Relaxed structures from a DFT study of Ca on Ru's site at the coherent twin boundary on (10-11) in Ru (P63/mmc)

They can include metastable forms and reference structures, such as a clean host or a free molecule. Learned potentials proposed many of the starting structures, and made any amorphous part.

A guest at one site (CaRu251), relaxed in r2SCAN:
252
Lattice="0 -9.7272 0 9.465 4.8636 0 0 0 37.0777" pbc="T T T"
Ru 0.02 -4.67 0.808
Ru 5.388 -4.67 0.808
Ru 8.104 -4.661 0.797
Ru 2.704 -4.544 0.807
Ru 1.31 0.134 0.781
Ru 4.099 0.134 0.781
Ru 6.769 0.202 0.797
Ca 2.704 -7.263 1.144
Ru 6.763 -2.415 1.15
Ru 9.384 -2.404 1.144
Ru 8.111 2.448 1.15
Ru 5.49 2.459 1.144
Ru 1.336 -2.406 1.151
Ru 4.073 -2.406 1.151
Ru 2.704 -0.884 2.842
Ru 6.768 -5.758 2.866
Ru 1.313 -5.707 2.926
Ru 4.095 -5.707 2.926
Ru 0.002 -0.924 2.855
Ru 5.406 -0.924 2.855
Ru 8.105 -0.895 2.866
Ru 2.704 -3.531 3.204
Ru 5.418 -3.509 3.216
Ru 8.121 -3.523 3.204
Ru 6.753 1.341 3.204
Ru 9.456 1.354 3.216
Ru 1.315 -8.417 3.274
Ru 4.093 1.31 3.274
Ru 2.704 -6.897 4.913
Ru 5.411 -6.894 4.945
Ru 1.35 -2.036 4.936
Ru 4.058 -2.036 4.936
Ru 6.766 -2.035 4.941
Ru 9.462 -2.031 4.945
Ru 8.108 2.829 4.941
Ru 9.46 -4.647 5.249
Ru 2.704 0.198 5.244
Ru 5.414 0.216 5.249
Ru 6.759 -4.655 5.26
Ru 1.351 -4.64 5.277
Ru 4.057 -4.64 5.277
Ru 8.115 0.209 5.26
Ru 1.352 -8.023 6.957
Ru 2.704 -3.168 6.953
Ru 5.41 -3.16 6.955
Ru 8.108 -3.165 6.959
Ru 4.056 1.705 6.957
Ru 6.766 1.698 6.959
Ru 9.463 1.704 6.955
Ru 2.704 -5.755 7.336
Ru 5.411 -5.741 7.348
Ru 6.761 -0.874 7.349
Ru 9.462 -0.877 7.348
Ru 8.112 3.99 7.349
Ru 1.35 -0.871 7.352
Ru 4.058 -0.871 7.352
Ru 0.001 -9.175 9.227
Ru 1.353 -6.937 9.231
Ru 4.056 -6.937 9.231
Ru 1.353 -4.312 9.234
Ru 4.055 -4.312 9.234
Ru 6.761 -4.312 9.232
Ru 0 -2.071 9.229
Ru 2.704 -2.071 9.228
Ru 5.409 -2.071 9.229
Ru 8.113 -2.074 9.232
Ru 2.704 0.549 9.226
Ru 5.408 0.552 9.227
Ru 8.113 0.551 9.232
Ru 6.761 2.79 9.232
Ru 0 -5.744 11.115
Ru 2.704 -5.742 11.112
Ru 5.408 -5.744 11.115
Ru 1.353 -0.881 11.116
Ru 4.056 -0.881 11.116
Ru 6.761 -0.881 11.115
Ru 8.113 3.983 11.115
Ru 1.352 -8.03 11.506
Ru 0.001 -3.166 11.502
Ru 2.704 -3.165 11.503
Ru 5.408 -3.166 11.502
Ru 8.113 -3.166 11.505
Ru 4.057 1.697 11.506
Ru 6.76 1.697 11.505
Ru 0 -9.52 13.201
Ru 1.352 -4.658 13.202
Ru 4.056 -4.658 13.202
Ru 6.76 -4.658 13.201
Ru 2.704 0.207 13.2
Ru 5.409 0.207 13.201
Ru 8.113 0.206 13.201
Ru 0 -6.904 13.522
Ru 2.704 -6.903 13.521
Ru 5.408 -6.904 13.522
Ru 1.352 -2.04 13.522
Ru 4.057 -2.04 13.522
Ru 6.76 -2.04 13.522
Ru 8.113 2.823 13.522
Ru 1.352 -8.39 15.241
Ru 0 -3.527 15.24
Ru 2.704 -3.527 15.24
Ru 5.408 -3.527 15.24
Ru 8.113 -3.527 15.24
Ru 4.057 1.337 15.241
Ru 6.761 1.337 15.24
Ru 1.352 -5.769 15.587
Ru 4.057 -5.769 15.587
Ru 6.761 -5.769 15.587
Ru 0 -0.905 15.586
Ru 2.704 -0.906 15.586
Ru 5.408 -0.905 15.586
Ru 8.113 -0.905 15.587
Ru 0 -7.265 17.291
Ru 2.704 -7.265 17.291
Ru 1.352 -2.402 17.291
Ru 4.057 -2.402 17.291
Ru 6.761 -2.401 17.291
Ru 5.408 2.462 17.291
Ru 8.113 2.462 17.291
Ru 0 -4.646 17.632
Ru 2.704 -4.646 17.632
Ru 5.409 -4.646 17.632
Ru 8.113 -4.646 17.632
Ru 1.352 0.218 17.632
Ru 4.056 0.218 17.632
Ru 6.761 0.218 17.632
Ru 1.352 -6.137 19.343
Ru 4.057 -6.137 19.343
Ru 6.761 -6.137 19.343
Ru 0 -1.274 19.343
Ru 2.704 -1.274 19.343
Ru 5.408 -1.274 19.343
Ru 8.113 -1.274 19.343
Ru 0 -8.382 19.684
Ru 1.352 -3.518 19.684
Ru 4.056 -3.518 19.684
Ru 6.761 -3.518 19.684
Ru 2.704 1.345 19.684
Ru 5.409 1.345 19.684
Ru 8.113 1.345 19.684
Ru 0 -5.014 21.389
Ru 2.704 -5.014 21.388
Ru 5.409 -5.014 21.389
Ru 8.113 -5.014 21.389
Ru 1.352 -0.151 21.389
Ru 4.056 -0.151 21.389
Ru 6.761 -0.151 21.389
Ru 1.353 -7.256 21.735
Ru 4.056 -7.256 21.735
Ru 0 -2.393 21.735
Ru 2.704 -2.393 21.735
Ru 5.409 -2.393 21.735
Ru 8.113 -2.393 21.735
Ru 6.761 2.471 21.735
Ru 0 -8.744 23.453
Ru 1.352 -3.88 23.453
Ru 4.056 -3.88 23.453
Ru 6.761 -3.88 23.453
Ru 2.704 0.984 23.453
Ru 5.408 0.984 23.453
Ru 8.113 0.984 23.453
Ru 0 -6.126 23.774
Ru 2.704 -6.126 23.773
Ru 5.409 -6.126 23.774
Ru 1.352 -1.262 23.774
Ru 4.056 -1.262 23.774
Ru 6.761 -1.262 23.773
Ru 8.113 3.601 23.773
Ru 1.353 -7.617 25.471
Ru 4.056 -7.617 25.471
Ru 0 -2.754 25.47
Ru 2.704 -2.753 25.471
Ru 5.409 -2.754 25.47
Ru 8.113 -2.753 25.471
Ru 6.76 2.11 25.471
Ru 1.352 -5.039 25.86
Ru 4.056 -5.039 25.86
Ru 6.761 -5.039 25.86
Ru 0 -0.177 25.861
Ru 2.704 -0.176 25.861
Ru 5.408 -0.177 25.861
Ru 8.113 -0.176 25.86
Ru 1.352 -8.711 27.745
Ru 2.704 -6.47 27.743
Ru 5.41 -6.471 27.747
Ru 0 -3.846 27.745
Ru 2.704 -3.847 27.744
Ru 5.408 -3.846 27.745
Ru 8.112 -3.847 27.744
Ru 1.353 -1.608 27.743
Ru 4.056 -1.608 27.743
Ru 6.761 -1.606 27.743
Ru 9.463 -1.607 27.747
Ru 4.057 1.016 27.745
Ru 6.762 1.016 27.744
Ru 8.112 3.257 27.743
Ru 1.352 -5.043 29.628
Ru 4.057 -5.043 29.628
Ru 6.762 -5.043 29.628
Ru 0 -0.177 29.63
Ru 2.704 -0.181 29.627
Ru 5.409 -0.177 29.63
Ru 8.112 -0.18 29.628
Ru 1.351 -7.62 30.02
Ru 4.057 -7.62 30.02
Ru 0 -2.759 30.022
Ru 2.704 -2.76 30.018
Ru 5.409 -2.759 30.022
Ru 8.113 -2.754 30.016
Ru 6.761 2.11 30.016
Ru 2.704 -6.132 31.716
Ru 5.412 -6.128 31.714
Ru 1.353 -1.269 31.711
Ru 4.056 -1.269 31.711
Ru 6.764 -1.27 31.719
Ru 9.462 -1.264 31.714
Ru 8.11 3.594 31.719
Ru 1.349 -3.887 32.031
Ru 4.059 -3.887 32.031
Ru 6.76 -3.883 32.038
Ru 9.459 -3.885 32.036
Ru 2.704 0.984 32.037
Ru 5.414 0.978 32.036
Ru 8.114 0.98 32.038
Ru 1.348 -7.275 33.745
Ru 4.061 -7.275 33.745
Ru 2.704 -2.397 33.757
Ru 5.412 -2.392 33.76
Ru 8.109 -2.4 33.76
Ru 6.764 2.464 33.76
Ru 9.461 2.471 33.76
Ru 0.008 -5.023 34.104
Ru 2.704 -5.009 34.118
Ru 5.4 -5.023 34.104
Ru 8.116 -5.014 34.106
Ru 1.336 -0.171 34.09
Ru 4.072 -0.171 34.09
Ru 6.757 -0.15 34.106
Ru 2.704 1.289 35.731
Ru 0.017 -8.387 35.831
Ru 1.345 -3.515 35.821
Ru 4.064 -3.515 35.821
Ru 6.764 -3.529 35.818
Ru 5.391 1.34 35.831
Ru 8.11 1.335 35.818
Ru 1.313 -6.116 36.094
Ru 4.096 -6.116 36.094
Ru 5.419 -1.29 36.142
Ru 9.455 3.574 36.142
Ru 6.753 -6.148 36.157
Ru 2.704 -1.268 36.167
Ru 8.121 -1.285 36.157

A guest at one site (CaRu251), relaxed in r2SCAN:
252
Lattice="0 -9.7272 0 9.465 4.8636 0 0 0 37.0777" pbc="T T T"
Ru 2.72 -4.645 0.798
Ru 5.41 -4.635 0.8
Ru 8.033 -4.646 0.806
Ca 1.352 0.215 0.803
Ru 4.136 0.217 0.806
Ru 6.759 0.229 0.8
Ru 9.449 0.219 0.798
Ru 1.352 -2.503 1.143
Ru 4.036 -2.381 1.141
Ru 8.133 2.483 1.141
Ru 2.747 -7.185 1.169
Ru 6.753 -2.388 1.152
Ru 9.422 -2.322 1.169
Ru 5.416 2.475 1.152
Ru 1.352 -5.777 2.852
Ru 4.066 -5.757 2.879
Ru 6.767 -5.762 2.862
Ru 2.745 -0.932 2.929
Ru 5.402 -0.898 2.862
Ru 8.103 -0.893 2.879
Ru 9.425 3.931 2.929
Ru 2.711 -3.535 3.204
Ru 5.412 -3.519 3.208
Ru 8.13 -3.526 3.195
Ru 4.039 1.337 3.195
Ru 6.758 1.344 3.208
Ru 9.458 1.329 3.204
Ru 1.352 -8.337 3.296
Ru 5.403 -6.906 4.933
Ru 1.352 -2.048 4.921
Ru 4.046 -2.034 4.934
Ru 6.766 -2.043 4.933
Ru 8.123 2.829 4.934
Ru 2.721 -6.886 4.951
Ru 9.448 -2.023 4.951
Ru 1.352 -4.658 5.257
Ru 4.06 -4.66 5.254
Ru 6.757 -4.654 5.254
Ru 9.462 -4.642 5.269
Ru 2.708 0.222 5.269
Ru 5.413 0.21 5.254
Ru 8.109 0.204 5.254
Ru 1.352 -8.031 6.956
Ru 2.707 -3.163 6.962
Ru 5.407 -3.165 6.953
Ru 8.106 -3.165 6.957
Ru 4.063 1.698 6.957
Ru 6.762 1.699 6.953
Ru 9.462 1.7 6.962
Ru 5.412 -5.74 7.342
Ru 1.352 -0.878 7.347
Ru 4.06 -0.884 7.347
Ru 6.758 -0.877 7.342
Ru 8.11 3.979 7.347
Ru 0.001 -5.739 7.351
Ru 2.703 -5.739 7.351
Ru 0.001 -9.175 9.23
Ru 1.352 -6.934 9.23
Ru 4.057 -6.937 9.23
Ru 1.352 -4.31 9.234
Ru 4.056 -4.311 9.223
Ru 6.76 -4.314 9.236
Ru 0 -2.071 9.232
Ru 2.705 -2.071 9.232
Ru 5.411 -2.073 9.23
Ru 8.112 -2.074 9.23
Ru 5.409 0.549 9.236
Ru 2.703 0.552 9.23
Ru 8.113 0.553 9.223
Ru 6.758 2.791 9.23
Ru 0 -5.745 11.116
Ru 2.705 -5.745 11.116
Ru 5.408 -5.745 11.115
Ru 1.352 -0.88 11.114
Ru 4.057 -0.879 11.113
Ru 6.761 -0.882 11.115
Ru 8.112 3.985 11.113
Ru 1.352 -8.03 11.504
Ru 0 -3.166 11.504
Ru 2.704 -3.166 11.504
Ru 5.408 -3.168 11.504
Ru 8.113 -3.165 11.504
Ru 4.057 1.699 11.504
Ru 6.761 1.696 11.504
Ru 0 -9.521 13.201
Ru 1.352 -4.657 13.201
Ru 4.056 -4.657 13.201
Ru 6.76 -4.657 13.201
Ru 2.705 0.206 13.201
Ru 5.409 0.206 13.201
Ru 8.113 0.207 13.201
Ru 0 -6.903 13.522
Ru 2.704 -6.903 13.522
Ru 5.409 -6.904 13.522
Ru 1.352 -2.04 13.521
Ru 4.057 -2.04 13.522
Ru 6.761 -2.04 13.522
Ru 8.113 2.824 13.522
Ru 1.352 -8.391 15.24
Ru 0 -3.527 15.24
Ru 2.704 -3.527 15.24
Ru 5.409 -3.527 15.24
Ru 8.113 -3.527 15.239
Ru 4.056 1.337 15.239
Ru 6.761 1.336 15.24
Ru 1.352 -5.769 15.586
Ru 4.057 -5.769 15.586
Ru 6.761 -5.769 15.586
Ru 0 -0.906 15.586
Ru 2.704 -0.906 15.586
Ru 5.409 -0.906 15.586
Ru 8.113 -0.906 15.586
Ru 0 -7.265 17.291
Ru 2.704 -7.265 17.291
Ru 1.352 -2.402 17.291
Ru 4.056 -2.401 17.291
Ru 6.761 -2.402 17.291
Ru 5.409 2.462 17.291
Ru 8.113 2.462 17.291
Ru 0 -4.646 17.632
Ru 2.704 -4.646 17.632
Ru 5.408 -4.646 17.632
Ru 8.113 -4.646 17.632
Ru 1.352 0.217 17.632
Ru 4.056 0.218 17.632
Ru 6.761 0.217 17.632
Ru 1.352 -6.138 19.343
Ru 4.056 -6.137 19.343
Ru 6.761 -6.138 19.343
Ru 0 -1.274 19.343
Ru 2.704 -1.274 19.343
Ru 5.409 -1.274 19.343
Ru 8.113 -1.274 19.343
Ru 0 -8.382 19.684
Ru 1.352 -3.518 19.684
Ru 4.056 -3.519 19.684
Ru 6.761 -3.518 19.684
Ru 2.704 1.345 19.684
Ru 5.409 1.345 19.684
Ru 8.113 1.345 19.684
Ru 0 -5.014 21.388
Ru 2.704 -5.014 21.388
Ru 5.409 -5.015 21.389
Ru 8.113 -5.014 21.389
Ru 1.352 -0.151 21.389
Ru 4.056 -0.151 21.389
Ru 6.761 -0.151 21.389
Ru 1.352 -7.257 21.735
Ru 4.056 -7.257 21.735
Ru 0 -2.393 21.735
Ru 2.704 -2.393 21.735
Ru 5.409 -2.393 21.735
Ru 8.113 -2.393 21.735
Ru 6.761 2.47 21.735
Ru 0 -8.744 23.453
Ru 1.352 -3.88 23.453
Ru 4.056 -3.88 23.453
Ru 6.761 -3.88 23.453
Ru 2.704 0.983 23.453
Ru 5.409 0.983 23.453
Ru 8.113 0.984 23.453
Ru 0 -6.126 23.773
Ru 2.704 -6.126 23.773
Ru 5.409 -6.126 23.774
Ru 1.352 -1.263 23.774
Ru 4.056 -1.263 23.774
Ru 6.761 -1.263 23.774
Ru 8.113 3.6 23.774
Ru 1.352 -7.617 25.471
Ru 4.057 -7.618 25.471
Ru 0 -2.754 25.471
Ru 2.704 -2.754 25.471
Ru 5.408 -2.754 25.47
Ru 8.113 -2.755 25.471
Ru 6.761 2.11 25.47
Ru 1.352 -5.04 25.861
Ru 4.056 -5.04 25.861
Ru 6.76 -5.04 25.86
Ru 0.001 -0.176 25.86
Ru 2.704 -0.176 25.86
Ru 5.409 -0.177 25.86
Ru 8.113 -0.177 25.861
Ru 1.352 -8.711 27.745
Ru -0.001 -6.471 27.744
Ru 2.705 -6.471 27.744
Ru 5.409 -6.471 27.743
Ru 0 -3.847 27.745
Ru 2.704 -3.847 27.745
Ru 5.408 -3.847 27.743
Ru 8.113 -3.848 27.745
Ru 1.352 -1.606 27.746
Ru 4.056 -1.608 27.742
Ru 6.76 -1.607 27.743
Ru 4.057 1.016 27.745
Ru 6.761 1.016 27.743
Ru 8.114 3.256 27.742
Ru 1.352 -5.043 29.63
Ru 4.056 -5.045 29.63
Ru 6.761 -5.042 29.626
Ru 0.001 -0.179 29.628
Ru 2.704 -0.179 29.628
Ru 5.408 -0.178 29.626
Ru 8.114 -0.181 29.63
Ru 1.352 -7.618 30.021
Ru 4.055 -7.623 30.021
Ru 0.001 -2.757 30.019
Ru 2.703 -2.757 30.019
Ru 5.41 -2.759 30.017
Ru 8.114 -2.759 30.021
Ru 6.759 2.105 30.017
Ru 2.706 -6.135 31.711
Ru 5.408 -6.134 31.714
Ru 1.352 -1.26 31.724
Ru 4.059 -1.27 31.714
Ru 6.762 -1.27 31.714
Ru 9.463 -1.272 31.711
Ru 8.11 3.593 31.714
Ru -0.001 -8.754 32.036
Ru 1.352 -3.882 32.038
Ru 4.058 -3.889 32.036
Ru 6.757 -3.885 32.034
Ru 2.705 0.974 32.036
Ru 5.412 0.978 32.034
Ru 8.112 0.974 32.036
Ru -0.001 -2.411 33.736
Ru 2.705 -2.411 33.736
Ru 1.352 -7.251 33.771
Ru 4.061 -7.269 33.764
Ru 5.406 -2.399 33.754
Ru 8.109 -2.406 33.764
Ru 6.763 2.465 33.754
Ru 2.706 -5.02 34.105
Ru 5.413 -5.022 34.1
Ru 8.11 -5.027 34.095
Ru 1.352 -0.162 34.127
Ru 4.059 -0.163 34.095
Ru 6.756 -0.159 34.1
Ru 9.463 -0.157 34.105
Ru 1.352 -3.519 35.824
Ru 4.066 -3.539 35.812
Ru 6.77 -3.525 35.822
Ru 9.426 -3.496 35.751
Ru 5.399 1.338 35.822
Ru 8.103 1.325 35.812
Ru 2.743 1.368 35.751
Ru 2.744 -1.342 36.096
Ru 9.426 3.521 36.096
Ru 1.352 -6.162 36.178
Ru 6.753 -6.152 36.156
Ru 4.054 -6.122 36.166
Ru 5.416 -1.288 36.156
Ru 8.115 -1.258 36.166
